Relaxed structures from a DFT study of Sn on Ru's site at the I1 stacking fault on (0001) in Ru (P63/mmc)

They can include metastable forms and reference structures, such as a clean host or a free molecule. Learned potentials proposed many of the starting structures, and made any amorphous part.

A guest at one site (Ru131Sn), relaxed in r2SCAN:
132
Lattice="8.1128 -4.6839 0 0 9.3679 0 -1.3521 0.7807 23.4827" pbc="T T T"
Ru 6.769 -3.908 2.101
Ru 2.709 -1.564 2.1
Ru 5.417 -1.566 2.1
Ru 1.358 0.777 2.117
Ru 4.061 0.778 2.1
Ru 6.768 0.777 2.104
Ru 0.008 3.118 2.101
Ru 2.711 3.119 2.098
Ru 5.413 3.119 2.102
Ru 1.358 5.463 2.102
Ru 4.063 5.46 2.104
Ru 0.007 7.803 2.098
Ru 4.063 -2.345 4.236
Ru 6.765 -2.344 4.242
Ru 2.712 -0.004 4.236
Ru 5.415 -0.004 4.236
Ru 1.358 2.34 4.237
Ru 4.063 2.339 4.246
Ru 6.765 2.337 4.236
Ru 0.006 4.682 4.235
Ru 2.711 4.682 4.236
Ru 5.413 4.68 4.235
Ru 1.358 7.022 4.246
Ru 0.005 9.363 4.237
Ru 5.418 -1.567 6.374
Ru 1.358 0.777 6.368
Ru 4.069 0.779 6.359
Ru 6.766 0.777 6.371
Ru 0 3.124 6.356
Ru 2.715 3.124 6.356
Ru 5.409 3.117 6.375
Ru 1.358 5.467 6.375
Ru 4.062 5.461 6.371
Ru 6.759 5.464 6.356
Ru 0.004 7.797 6.356
Ru 2.712 7.796 6.359
Ru 2.729 -0.014 8.429
Ru 1.357 2.367 8.429
Ru -0.019 9.351 8.429
Ru 4.06 -2.342 8.476
Ru 6.771 -2.348 8.487
Ru 5.411 -0.003 8.476
Ru 4.055 2.338 8.487
Ru 6.765 2.34 8.475
Ru 0.006 4.679 8.474
Ru 2.708 4.681 8.475
Ru 5.416 4.681 8.474
Ru 1.355 7.029 8.487
Ru 5.409 -1.561 10.656
Sn 1.352 0.781 10.656
Ru 4.155 0.782 10.659
Ru 6.759 0.778 10.656
Ru 5.409 3.123 10.656
Ru -0.048 3.208 10.654
Ru 2.755 3.211 10.656
Ru 1.352 5.465 10.656
Ru 4.058 5.467 10.656
Ru 6.662 5.463 10.654
Ru -0.051 7.718 10.656
Ru 2.752 7.721 10.659
Ru 5.406 -3.119 12.837
Ru 4.046 -0.775 12.826
Ru 6.757 -0.78 12.837
Ru 5.401 1.564 12.839
Ru 1.349 3.9 12.826
Ru 4.052 3.905 12.838
Ru 6.762 3.908 12.826
Ru -0.004 6.248 12.838
Ru 2.698 6.25 12.839
Ru -0.025 1.575 12.884
Ru 2.724 1.578 12.884
Ru 1.347 8.562 12.884
Ru 5.399 -1.556 14.939
Ru 1.346 0.784 14.945
Ru 6.755 0.784 14.942
Ru 5.408 3.129 14.938
Ru 1.347 5.462 14.938
Ru 4.051 5.468 14.942
Ru 4.058 0.781 14.957
Ru -0.008 3.133 14.954
Ru 2.701 3.133 14.956
Ru 6.748 5.466 14.954
Ru -0.01 7.805 14.956
Ru 2.705 7.805 14.957
Ru 5.402 -3.119 17.077
Ru 4.052 -0.778 17.071
Ru 6.755 -0.777 17.077
Ru -0.008 1.566 17.077
Ru 2.7 1.566 17.076
Ru 5.404 1.566 17.078
Ru 1.346 3.908 17.067
Ru 4.052 3.909 17.077
Ru 6.754 3.906 17.067
Ru -0.007 6.247 17.077
Ru 2.698 6.247 17.078
Ru 1.346 8.589 17.076
Ru 6.756 -3.9 19.213
Ru 2.697 -1.557 19.212
Ru 5.401 -1.557 19.212
Ru 1.346 0.784 19.196
Ru 4.049 0.785 19.212
Ru 6.754 0.785 19.209
Ru -0.005 3.125 19.213
Ru 2.697 3.127 19.215
Ru 5.404 3.127 19.211
Ru 1.346 5.467 19.211
Ru 4.049 5.468 19.209
Ru -0.007 7.811 19.215
Ru 5.407 -3.122 21.334
Ru 1.35 -0.779 21.339
Ru 4.054 -0.779 21.335
Ru 6.759 -0.78 21.334
Ru -0.001 1.562 21.34
Ru 2.701 1.562 21.339
Ru 5.406 1.562 21.337
Ru 1.35 3.904 21.334
Ru 4.054 3.904 21.335
Ru 6.759 3.904 21.334
Ru -0.002 6.247 21.335
Ru 2.702 6.247 21.337
Ru 2.706 -1.562 23.462
Ru 5.411 -1.563 23.46
Ru -1.349 0.78 23.457
Ru 1.353 0.78 23.456
Ru 4.058 0.78 23.462
Ru 0.002 3.12 23.457
Ru 2.706 3.122 23.462
Ru 5.411 3.122 23.461
Ru -1.35 5.463 23.458
Ru 1.354 5.463 23.461
Ru 4.059 5.464 23.458
Ru 0.002 7.806 23.462

A guest at one site (Ru131Sn), relaxed in r2SCAN:
132
Lattice="8.1128 -4.6839 0 0 9.3679 0 -1.3521 0.7807 23.4827" pbc="T T T"
Ru 6.77 -3.909 2.107
Ru 2.712 -1.566 2.094
Ru 5.416 -1.565 2.096
Ru 1.359 0.775 2.101
Ru 4.063 0.777 2.107
Ru 6.768 0.777 2.096
Ru 0.005 3.12 2.102
Ru 2.713 3.12 2.101
Ru 5.416 3.118 2.094
Ru 1.362 5.459 2.107
Ru 4.064 5.461 2.095
Ru 0.007 7.802 2.095
Ru 4.062 -2.346 4.233
Ru 6.757 -2.35 4.223
Ru 2.719 -0.011 4.225
Ru 5.411 -0.002 4.242
Ru 1.359 2.338 4.249
Ru 4.073 2.335 4.225
Ru 6.767 2.339 4.233
Ru 0.005 4.691 4.223
Ru 2.711 4.691 4.223
Ru 5.417 4.682 4.242
Ru 1.358 7.02 4.242
Ru -0.003 9.358 4.223
Ru 1.355 0.752 6.315
Ru -0.015 3.131 6.311
Ru 2.73 3.135 6.315
Ru 6.77 -3.905 6.37
Ru 5.41 -1.565 6.365
Ru 4.058 0.78 6.369
Ru 6.764 0.781 6.365
Ru 5.419 3.119 6.366
Ru 1.358 5.457 6.37
Ru 4.065 5.466 6.365
Ru 0.003 7.799 6.365
Ru 2.713 7.799 6.366
Ru 6.712 -2.355 8.487
Ru 4.061 -2.344 8.486
Ru 2.744 -0.043 8.489
Ru 5.414 -0.003 8.479
Ru 4.113 2.329 8.489
Ru 6.764 2.339 8.486
Ru -0.013 4.733 8.487
Ru 2.726 4.735 8.486
Ru 5.411 4.68 8.48
Ru 1.357 7.025 8.48
Ru -0.034 9.324 8.486
Sn 1.356 2.34 8.555
Ru 6.769 -3.902 10.654
Ru 5.42 -1.545 10.668
Ru 1.346 0.691 10.745
Ru 4.051 0.784 10.656
Ru 6.752 0.762 10.668
Ru 5.395 3.136 10.67
Ru -0.07 3.163 10.747
Ru 2.779 3.173 10.745
Ru 4.06 5.449 10.667
Ru 1.355 5.457 10.654
Ru 0.015 7.812 10.667
Ru 2.686 7.812 10.67
Ru 4.053 -0.777 12.838
Ru 6.749 -0.774 12.834
Ru -0.009 1.559 12.836
Ru 2.705 1.561 12.835
Ru 5.404 1.562 12.838
Ru 1.35 3.913 12.836
Ru 4.061 3.911 12.836
Ru 6.756 3.907 12.839
Ru -0.003 6.249 12.839
Ru 2.699 6.247 12.839
Ru 5.404 6.246 12.839
Ru 1.348 8.579 12.836
Ru 6.757 -3.898 14.935
Ru 2.699 -1.559 14.944
Ru 5.402 -1.561 14.94
Ru 1.347 0.788 14.948
Ru 4.048 0.786 14.936
Ru 6.757 0.786 14.94
Ru -0.006 3.126 14.95
Ru 2.696 3.123 14.948
Ru 5.404 3.126 14.944
Ru 1.346 5.465 14.935
Ru 4.051 5.471 14.943
Ru -0.008 7.808 14.943
Ru 5.403 -3.12 17.077
Ru 1.346 -0.778 17.068
Ru 4.053 -0.776 17.073
Ru 6.756 -0.778 17.069
Ru -0.008 1.564 17.073
Ru 2.7 1.564 17.076
Ru 5.403 1.562 17.073
Ru 1.346 3.909 17.073
Ru 4.05 3.907 17.068
Ru 6.754 3.909 17.073
Ru -0.005 6.249 17.077
Ru 2.696 6.249 17.073
Ru 2.697 -1.557 19.208
Ru 5.402 -1.558 19.206
Ru 1.345 0.785 19.206
Ru 4.049 0.785 19.204
Ru 6.754 0.785 19.206
Ru -0.007 3.127 19.213
Ru 2.697 3.127 19.206
Ru 5.401 3.127 19.208
Ru 1.346 5.47 19.204
Ru 4.05 5.468 19.207
Ru 6.753 5.467 19.204
Ru -0.007 7.811 19.207
Ru 5.408 -3.122 21.333
Ru 1.35 -0.778 21.329
Ru 4.055 -0.779 21.333
Ru 6.76 -0.781 21.325
Ru -0.003 1.562 21.327
Ru 2.703 1.562 21.333
Ru 5.407 1.562 21.333
Ru 1.35 3.905 21.327
Ru 4.053 3.904 21.329
Ru 6.758 3.906 21.332
Ru -0.001 6.245 21.333
Ru 2.701 6.246 21.332
Ru 2.706 -1.563 23.456
Ru 5.413 -1.563 23.452
Ru -1.35 0.782 23.45
Ru 1.354 0.781 23.454
Ru 4.056 0.781 23.454
Ru 0.003 3.121 23.471
Ru 2.705 3.121 23.454
Ru 5.411 3.122 23.456
Ru -1.348 5.462 23.452
Ru 1.352 5.462 23.45
Ru 4.06 5.464 23.455
Ru 0.003 7.804 23.455

A guest at one site (Ru131Sn), relaxed in r2SCAN:
132
Lattice="8.1128 -4.6839 0 0 9.3679 0 -1.3521 0.7807 23.4827" pbc="T T T"
Ru 5.417 -1.566 2.1
Ru 1.359 0.777 2.11
Ru 4.076 0.781 2.087
Ru 6.769 0.776 2.093
Ru -0.002 3.128 2.087
Ru 2.721 3.127 2.085
Ru 5.413 3.117 2.1
Ru 1.359 5.463 2.1
Ru 4.065 5.46 2.093
Ru 6.755 5.464 2.087
Ru 0.005 7.789 2.085
Ru 2.714 7.79 2.087
Ru 4.066 -2.347 4.235
Ru 6.765 -2.345 4.24
Ru 2.741 -0.021 4.17
Ru 5.418 -0.005 4.235
Ru 4.062 2.34 4.24
Ru 6.764 2.336 4.234
Ru 1.36 2.372 4.169
Ru 0.007 4.684 4.234
Ru 2.711 4.684 4.234
Ru 5.412 4.678 4.234
Ru 1.357 7.022 4.24
Ru -0.022 9.346 4.169
Ru 5.412 -1.563 6.381
Sn 1.358 0.777 6.366
Ru 4.115 0.786 6.381
Ru 6.767 0.777 6.382
Ru 5.418 3.121 6.38
Ru -0.028 3.159 6.379
Ru 2.745 3.159 6.379
Ru 1.359 5.457 6.38
Ru 4.063 5.461 6.382
Ru 6.715 5.47 6.379
Ru -0.012 7.753 6.379
Ru 2.729 7.753 6.381
Ru 4.066 -2.345 8.499
Ru 6.763 -2.343 8.493
Ru 5.416 -0.007 8.499
Ru 4.063 2.342 8.492
Ru 6.761 2.338 8.498
Ru 0.006 4.686 8.498
Ru 2.708 4.686 8.498
Ru 5.409 4.678 8.498
Ru 1.355 7.021 8.492
Ru 2.732 -0.016 8.561
Ru 1.359 2.37 8.56
Ru -0.021 9.348 8.56
Ru 1.35 0.782 10.637
Ru 2.718 -1.563 10.679
Ru 5.405 -1.559 10.664
Ru 4.065 0.769 10.679
Ru 6.761 0.782 10.672
Ru 0.006 3.14 10.68
Ru 2.7 3.138 10.68
Ru 5.412 3.126 10.661
Ru 1.351 5.46 10.661
Ru 4.055 5.464 10.672
Ru 6.749 5.451 10.68
Ru -0.016 7.802 10.68
Ru 5.403 -3.119 12.837
Ru 1.348 -0.779 12.84
Ru 4.052 -0.778 12.837
Ru 6.755 -0.777 12.837
Ru -0.006 1.565 12.84
Ru 2.7 1.564 12.84
Ru 5.404 1.567 12.838
Ru 1.349 3.905 12.837
Ru 4.054 3.906 12.838
Ru 6.757 3.905 12.837
Ru -0.003 6.246 12.838
Ru 2.698 6.247 12.838
Ru 6.756 -3.898 14.943
Ru 2.697 -1.558 14.943
Ru 5.405 -1.559 14.94
Ru 1.345 0.785 14.933
Ru 4.05 0.785 14.943
Ru 6.754 0.785 14.941
Ru -0.007 3.124 14.943
Ru 2.699 3.125 14.944
Ru 5.402 3.126 14.94
Ru 1.346 5.469 14.94
Ru 4.05 5.468 14.941
Ru -0.005 7.81 14.944
Ru 5.402 -3.119 17.068
Ru 1.346 -0.776 17.07
Ru 4.05 -0.777 17.066
Ru 6.754 -0.777 17.068
Ru -0.003 1.563 17.076
Ru 2.697 1.564 17.07
Ru 5.403 1.564 17.069
Ru 1.345 3.907 17.066
Ru 4.049 3.907 17.069
Ru 6.754 3.907 17.066
Ru -0.007 6.25 17.069
Ru 2.7 6.248 17.069
Ru 6.756 -3.899 19.201
Ru 2.696 -1.557 19.203
Ru 5.401 -1.557 19.202
Ru 1.345 0.785 19.198
Ru 4.049 0.785 19.203
Ru 6.754 0.785 19.204
Ru -0.006 3.125 19.201
Ru 2.698 3.126 19.205
Ru 5.401 3.126 19.202
Ru 1.345 5.469 19.202
Ru 4.049 5.468 19.204
Ru -0.006 7.81 19.205
Ru 5.407 -3.122 21.323
Ru 1.349 -0.777 21.325
Ru 4.056 -0.78 21.326
Ru 6.76 -0.78 21.323
Ru -0.002 1.562 21.34
Ru 2.7 1.562 21.325
Ru 5.406 1.563 21.328
Ru 1.35 3.904 21.323
Ru 4.053 3.905 21.327
Ru 6.759 3.905 21.323
Ru -0.003 6.248 21.327
Ru 2.702 6.247 21.328
Ru 2.707 -1.563 23.449
Ru 4.059 0.779 23.449
Ru 5.41 3.12 23.449
Ru -1.35 5.464 23.449
Ru 1.355 5.465 23.449
Ru 4.058 5.463 23.449
Ru 5.412 -1.563 23.456
Ru -1.351 0.779 23.453
Ru 1.355 0.779 23.453
Ru 0.002 3.122 23.453
Ru 2.706 3.12 23.457
Ru 0.003 7.807 23.457

A guest at one site (Ru131Sn), relaxed in r2SCAN:
132
Lattice="8.1128 -4.6839 0 0 9.3679 0 -1.3521 0.7807 23.4827" pbc="T T T"
Ru 5.414 -1.564 2.107
Sn 1.36 0.776 2.116
Ru 4.122 0.786 2.109
Ru 6.768 0.776 2.108
Ru 5.42 3.12 2.107
Ru -0.029 3.161 2.107
Ru 2.751 3.163 2.108
Ru 1.361 5.456 2.107
Ru 4.064 5.46 2.108
Ru 6.713 5.47 2.107
Ru -0.012 7.746 2.108
Ru 2.733 7.748 2.109
Ru 4.066 -2.347 4.262
Ru 6.768 -2.346 4.253
Ru 2.741 -0.021 4.324
Ru 5.417 -0.006 4.262
Ru 4.062 2.339 4.253
Ru 6.765 2.337 4.261
Ru 1.361 2.372 4.321
Ru 0.008 4.682 4.261
Ru 2.711 4.683 4.261
Ru 5.414 4.678 4.261
Ru 1.358 7.023 4.253
Ru -0.021 9.345 4.321
Ru 6.757 -3.901 6.401
Ru 5.418 -1.567 6.387
Ru 1.357 0.778 6.384
Ru 4.073 0.783 6.403
Ru 6.767 0.777 6.395
Ru -0.004 3.125 6.401
Ru 2.72 3.124 6.404
Ru 5.412 3.118 6.386
Ru 1.358 5.464 6.386
Ru 4.063 5.461 6.395
Ru 0.006 7.792 6.404
Ru 2.711 7.791 6.403
Ru 4.062 -2.344 8.498
Ru 6.766 -2.345 8.493
Ru 2.709 -0.003 8.496
Ru 5.413 -0.003 8.498
Ru 1.356 2.342 8.498
Ru 4.061 2.341 8.491
Ru 6.764 2.339 8.498
Ru 0.005 4.682 8.499
Ru 2.709 4.683 8.498
Ru 5.412 4.681 8.499
Ru 1.356 7.023 8.491
Ru 0.002 9.364 8.498
Ru 1.354 0.779 10.644
Ru 2.703 -1.557 10.667
Ru 5.412 -1.563 10.667
Ru 4.052 0.78 10.667
Ru 6.761 0.781 10.66
Ru 0.001 3.126 10.668
Ru 2.703 3.121 10.672
Ru 5.408 3.126 10.663
Ru 1.349 5.464 10.663
Ru 4.056 5.464 10.66
Ru 6.759 5.462 10.668
Ru 0.001 7.809 10.672
Ru 5.404 -3.121 12.828
Ru 4.052 -0.778 12.826
Ru 6.757 -0.777 12.828
Ru -0.002 1.563 12.833
Ru 2.699 1.566 12.829
Ru 5.403 1.563 12.829
Ru 1.349 3.907 12.827
Ru 4.05 3.906 12.829
Ru 6.756 3.904 12.827
Ru -0.006 6.249 12.829
Ru 2.7 6.249 12.829
Ru 1.346 8.59 12.829
Ru 6.756 -3.898 14.927
Ru 2.697 -1.557 14.931
Ru 5.402 -1.558 14.931
Ru 1.344 0.785 14.926
Ru 4.049 0.785 14.931
Ru 6.754 0.785 14.931
Ru -0.006 3.124 14.927
Ru 2.697 3.125 14.933
Ru 5.402 3.125 14.93
Ru 1.346 5.469 14.93
Ru 4.05 5.469 14.931
Ru -0.006 7.811 14.933
Ru 5.403 -3.119 17.056
Ru 1.344 -0.775 17.056
Ru 4.051 -0.778 17.056
Ru 6.755 -0.778 17.056
Ru -0.006 1.565 17.076
Ru 2.695 1.565 17.056
Ru 5.402 1.565 17.061
Ru 1.346 3.906 17.053
Ru 4.048 3.907 17.058
Ru 6.755 3.907 17.053
Ru 2.698 6.25 17.061
Ru -0.008 6.251 17.058
Ru 2.697 -1.558 19.192
Ru 5.401 -1.557 19.2
Ru 1.346 0.784 19.195
Ru 4.05 0.785 19.192
Ru 6.753 0.786 19.192
Ru -0.007 3.128 19.196
Ru 2.696 3.126 19.202
Ru 5.4 3.126 19.191
Ru 1.345 5.47 19.191
Ru 4.048 5.469 19.192
Ru 6.752 5.468 19.196
Ru -0.007 7.812 19.202
Ru 4.056 -0.78 21.327
Ru 6.75 -0.772 21.31
Ru -0.002 1.563 21.331
Ru 2.713 1.567 21.311
Ru 5.406 1.562 21.32
Ru 1.36 3.911 21.31
Ru 4.052 3.903 21.326
Ru 6.757 3.893 21.31
Ru -0.002 6.249 21.326
Ru 2.702 6.247 21.32
Ru 5.396 6.25 21.31
Ru 1.351 8.577 21.311
Ru 2.709 -1.564 23.448
Ru 1.381 0.764 23.389
Ru 4.061 0.777 23.448
Ru 5.408 3.12 23.447
Ru 0.004 3.152 23.39
Ru 6.737 5.446 23.39
Ru -1.349 5.467 23.447
Ru 1.354 5.467 23.447
Ru 4.056 5.461 23.447
Ru 5.412 -1.563 23.454
Ru 2.706 3.121 23.455
Ru 0.002 7.806 23.455

A guest at one site (Ru131Sn), relaxed in r2SCAN:
132
Lattice="8.1128 -4.6839 0 0 9.3679 0 -1.3521 0.7807 23.4827" pbc="T T T"
Ru 2.712 -1.566 2.115
Ru 5.413 -1.566 2.12
Ru 4.066 0.779 2.122
Ru 6.769 0.773 2.122
Ru 0.008 3.119 2.114
Ru 2.715 3.119 2.122
Ru 5.416 3.118 2.114
Ru 1.359 5.457 2.122
Ru 4.063 5.463 2.12
Ru 6.739 -3.891 2.183
Ru 1.389 0.795 2.184
Ru 0.006 7.768 2.184
Ru 0.007 -0.004 4.246
Ru 4.061 -2.345 4.256
Ru 6.765 -2.334 4.269
Ru 2.723 -0.008 4.271
Ru 5.414 -0.004 4.261
Ru 4.066 2.34 4.254
Ru 6.758 2.331 4.271
Ru 1.36 2.35 4.271
Ru 0.007 4.677 4.254
Ru 2.71 4.681 4.261
Ru 5.404 4.676 4.269
Ru 1.368 7.014 4.271
Ru 6.766 -3.906 6.389
Ru 2.712 -1.566 6.386
Ru 5.415 -1.564 6.392
Ru 1.359 0.777 6.389
Ru 4.065 0.777 6.392
Ru 6.766 0.775 6.392
Ru 0.007 3.118 6.384
Ru 2.712 3.121 6.392
Ru 5.416 3.119 6.384
Ru 1.36 5.459 6.392
Ru 4.062 5.461 6.392
Ru 0.006 7.802 6.389
Ru 4.06 -2.344 8.495
Ru 6.767 -2.346 8.495
Ru 0.005 -0.003 8.48
Ru 2.709 -0.001 8.495
Ru 5.414 -0.003 8.493
Ru 1.356 2.34 8.496
Ru 4.063 2.34 8.494
Ru 6.764 2.34 8.496
Ru 0.005 4.679 8.494
Ru 2.71 4.681 8.493
Ru 5.415 4.681 8.495
Ru 1.355 7.023 8.495
Ru 6.761 -3.903 10.671
Ru 2.708 -1.564 10.658
Ru 5.407 -1.565 10.657
Ru 1.353 0.786 10.661
Ru 4.054 0.781 10.659
Ru 6.762 0.786 10.657
Ru 0.005 3.12 10.658
Ru 2.7 3.119 10.657
Ru 5.413 3.12 10.658
Ru 1.351 5.466 10.659
Ru 4.059 5.468 10.657
Ru -0.004 7.803 10.661
Ru 5.407 -3.122 12.821
Ru 1.347 -0.778 12.823
Ru 4.052 -0.778 12.824
Ru 6.757 -0.777 12.825
Ru -0.004 1.564 12.821
Ru 2.699 1.563 12.823
Ru 5.404 1.563 12.825
Ru 1.348 3.906 12.825
Ru 4.051 3.905 12.825
Ru 6.756 3.905 12.821
Ru -0.004 6.249 12.823
Ru 2.7 6.247 12.824
Ru 6.755 -3.9 14.94
Ru 2.696 -1.557 14.925
Ru 5.404 -1.559 14.922
Ru 1.344 0.783 14.924
Ru 4.051 0.784 14.928
Ru 6.755 0.783 14.926
Ru -0.007 3.125 14.923
Ru 2.7 3.126 14.926
Ru 5.403 3.128 14.923
Ru 1.347 5.468 14.928
Ru 4.052 5.467 14.922
Ru -0.006 7.812 14.924
Ru 5.4 -3.118 17.057
Ru 1.345 -0.777 17.061
Ru 4.05 -0.776 17.053
Ru 6.755 -0.779 17.062
Ru -0.004 1.566 17.057
Ru 2.698 1.565 17.053
Ru 5.401 1.564 17.053
Ru 1.346 3.908 17.053
Ru 4.052 3.908 17.062
Ru 6.755 3.905 17.057
Ru -0.007 6.249 17.053
Ru 2.697 6.248 17.053
Ru 6.754 -3.899 19.204
Ru 2.694 -1.555 19.198
Ru 5.399 -1.544 19.182
Ru 1.357 0.78 19.182
Ru 4.048 0.785 19.19
Ru 6.753 0.782 19.198
Ru -0.005 3.139 19.182
Ru 2.699 3.128 19.198
Ru 5.391 3.119 19.182
Ru 1.344 5.469 19.19
Ru 4.037 5.464 19.182
Ru 0.003 7.803 19.182
Ru 5.38 -3.106 21.26
Ru 1.348 -0.778 21.328
Ru 4.049 -0.777 21.32
Ru 6.759 -0.779 21.328
Ru 0.023 1.581 21.259
Ru 2.703 1.565 21.32
Ru 5.405 1.559 21.319
Ru 1.352 3.908 21.319
Ru 4.055 3.904 21.328
Ru 6.755 3.873 21.259
Ru -0.003 6.244 21.32
Ru 2.697 6.249 21.32
Ru 2.708 -1.564 23.462
Ru 5.391 -1.51 23.459
Sn -1.35 0.779 23.467
Ru 1.408 0.771 23.463
Ru 4.058 0.78 23.463
Ru 2.703 3.12 23.461
Ru 5.374 3.079 23.462
Ru 0.02 3.174 23.462
Ru -1.351 5.467 23.461
Ru 1.354 5.464 23.463
Ru 4.003 5.454 23.459
Ru 0.036 7.763 23.463
